Relaxed surfaces of Ni2FeSbO6 (R3)

Miller indices refer to the conventional cell with roughly a = 5.1 Å, c = 13.9 Å. A slab's termination, or an adsorbate's site, needn't be the most stable one. Unless it was free, the lattice is the bulk crystal's, which may come from another functional.

A (0001) slab (6 Fe, 12 Ni, 36 O and 6 Sb atoms, net moment 30 μB), relaxed in r2SCAN with the first 20 atoms held:
60
Lattice="5.1019 0 0 0 8.8368 0 0 0 27.5597" pbc="T T F"
Ni 0 2.946 11.77
Ni 2.551 7.364 11.77
O 1.521 0.014 12.657
O 4.329 1.31 12.657
O 1.803 3.094 12.657
O 4.072 4.433 12.657
O 1.778 5.728 12.657
O 4.354 7.513 12.657
Ni 2.551 1.473 13.582
Ni 0 5.891 13.582
Sb 0 0 13.979
Sb 2.551 4.418 13.979
O 3.375 0.101 14.946
O 0.95 1.445 14.946
O 3.327 2.873 14.946
O 0.824 4.519 14.946
O 3.501 5.863 14.946
O 0.776 7.291 14.946
Fe 0 2.946 15.79
Fe 2.551 7.364 15.79
Ni 0 0 7.659
Ni 2.551 4.418 7.659
O 1.798 0.04 8.088
O 4.169 1.538 8.089
O 1.687 2.842 8.088
O 4.348 4.458 8.088
O 1.618 5.955 8.088
O 4.238 7.26 8.088
Ni 0 2.946 9.074
Ni 2.552 7.364 9.073
Sb 2.551 1.473 9.215
Sb 0 5.891 9.214
O 0.857 1.567 10.322
O 3.48 2.893 10.322
O 0.766 4.376 10.321
O 3.409 5.985 10.321
O 0.929 7.311 10.321
O 3.317 8.795 10.321
Fe 2.552 4.42 11.12
Fe 0.001 8.836 11.119
Ni 2.548 1.47 16.282
Ni 5.087 5.893 16.381
O 1.55 2.907 17.345
O 4.321 4.25 17.278
O 1.788 6.037 17.282
O 4.068 7.376 17.3
O 4.246 1.58 17.392
O 1.783 8.781 17.412
Ni 2.545 4.427 18.348
Ni 5.078 8.81 18.391
Sb 5.08 2.982 18.625
Sb 2.547 7.31 18.614
Fe 2.542 1.428 19.03
O 0.758 1.459 19.563
O 3.379 3.02 19.564
O 0.918 4.355 19.613
O 3.276 5.832 19.638
O 0.883 7.461 19.616
O 3.454 8.74 19.597
Fe 5.089 5.902 20.025

A (01-12) slab (3 Fe, 6 Ni, 18 O and 3 Sb atoms, net moment 14.6 μB), relaxed in r2SCAN with the first 10 atoms held:
30
Lattice="5.1019 0 0 0 5.4875 0 0 0 24.0748" pbc="T T F"
O 3.327 1.256 10.868
O 4.329 3.974 10.958
Fe 0 2.007 11.26
Ni 2.551 4.842 11.317
O 0.95 0.49 12.073
O 1.521 3.278 12.051
Ni 2.551 1.731 12.83
Sb 0 4.386 12.773
O 4.354 2.56 13.181
O 3.375 5.255 13.207
O 0.786 3.491 7.219
O 1.719 0.755 7.291
Fe 2.283 4.368 7.635
Ni 0.072 1.753 7.65
O 4.073 0.172 8.258
O 3.48 2.876 8.278
Sb 2.578 1.268 9.013
Ni 5.076 4.1 9.066
O 0.83 2.114 9.512
O 1.793 4.921 9.517
O 0.794 4.378 14.585
O 1.78 1.612 14.665
Fe 2.587 5.137 15.012
Ni 5.064 2.463 15.069
O 3.524 3.619 15.848
O 4.078 0.914 15.874
Ni 0.091 4.811 16.434
Sb 2.425 2.023 16.491
O 1.765 0.197 16.891
O 0.792 2.99 16.893

A (10-17) slab (6 Fe, 12 Ni, 36 O and 6 Sb atoms, net moment 30 μB), relaxed in r2SCAN with the first 24 atoms held:
60
Lattice="5.1019 0 0 -2.551 11.3015 0 0 0 26.0044" pbc="T T F"
O 1.778 0.608 11.093
Fe 2.551 8.46 11.186
Ni 0 10.053 11.232
O 3.375 6.679 11.311
O 4.072 1.789 11.624
Ni 2.551 4.869 11.993
O 0.776 8.181 11.985
O 1.803 3.01 12.172
Sb 0 6.375 12.234
O -1.601 9.483 12.57
O -0.773 4.638 12.903
Fe 2.551 1.189 12.996
Ni 0 2.783 13.043
O 0.824 10.709 13.121
O 1.521 5.82 13.434
O 0.776 0.91 13.796
Ni 0 8.899 13.803
O -0.748 7.041 13.983
Sb 2.551 10.405 14.044
O 3.501 2.212 14.38
O 1.778 8.669 14.714
Fe 0 5.22 14.806
O 0.824 3.439 14.931
Ni 2.551 6.813 14.853
O -1.475 8.372 7.218
O 0.89 9.694 7.668
Ni 0.008 7.858 8.348
O -1.705 11.226 8.402
Sb 2.644 9.373 8.451
O -0.584 5.988 8.572
Fe 0.117 11.032 8.699
O 3.453 1.41 8.984
O 1.813 7.73 9.318
Fe 0.007 4.475 9.444
O 0.878 2.77 9.474
Ni 2.785 6.049 9.496
O -0.973 8.997 9.836
Ni 0.002 0.871 10.036
O 3.341 4.163 10.137
O 1.727 10.268 10.212
Sb 2.537 2.37 10.432
O 0.999 5.449 10.794
O -1.047 9.837 15.234
Ni 0.007 1.667 15.57
O 3.329 4.962 15.597
O 1.844 11.041 15.857
Sb 2.545 3.099 15.994
O 0.933 6.363 16.125
O 1.747 1.339 16.447
Fe 2.344 9.175 16.547
Ni -0.013 10.928 16.47
O -1.692 7.647 16.878
O 4.165 2.628 17.01
Ni 2.533 5.811 17.395
O 0.633 9.153 17.379
O 1.765 3.995 17.57
Sb 0.082 7.223 17.693
Ni -0.045 3.932 18.009
O -0.868 5.592 18.293
O 1.565 6.874 18.784

A (10-14) slab (4 Fe, 8 Ni, 24 O and 4 Sb atoms, net moment 19.5 μB), relaxed in r2SCAN with the first 18 atoms held:
40
Lattice="5.1019 0 0 0 7.4928 0 0 0 25.154" pbc="T T F"
O 0.824 3.185 10.701
O 4.354 6.91 10.651
Ni 0 1.264 10.925
Fe 0 4.944 11.01
Ni 2.551 6.479 11.44
Sb 2.551 2.667 11.523
O 3.327 4.48 11.718
O 1.778 0.82 11.753
O 4.072 1.839 12.554
O 0.95 5.602 12.6
O 1.803 2.891 13.381
O 3.375 6.659 13.431
Fe 2.551 0.925 13.74
Ni 2.551 4.738 13.655
Ni 0 2.46 14.17
Sb 0 6.141 14.253
O 0.776 0.461 14.448
O 4.329 4.294 14.483
O 1.041 6.085 7.277
O 1.87 3.244 7.931
O 3.459 7.474 7.943
Ni 2.374 5.102 8.21
Fe 2.491 1.527 8.359
Sb 5.054 6.676 8.712
Ni 0.134 3.052 8.817
O 0.771 1.035 9.013
O 4.244 4.806 8.969
O 3.541 2.155 9.896
O 1.479 5.805 9.869
O 3.528 1.614 15.3
O 1.5 5.294 15.296
O 4.39 6.326 16.169
O 0.884 2.672 16.346
Ni 0.021 0.76 16.427
Fe 4.931 4.293 16.387
Ni 2.547 6.063 16.739
Sb 2.662 2.063 17.026
O 1.757 0.279 17.153
O 3.219 4.015 17.177
O 4.13 1.42 18.009
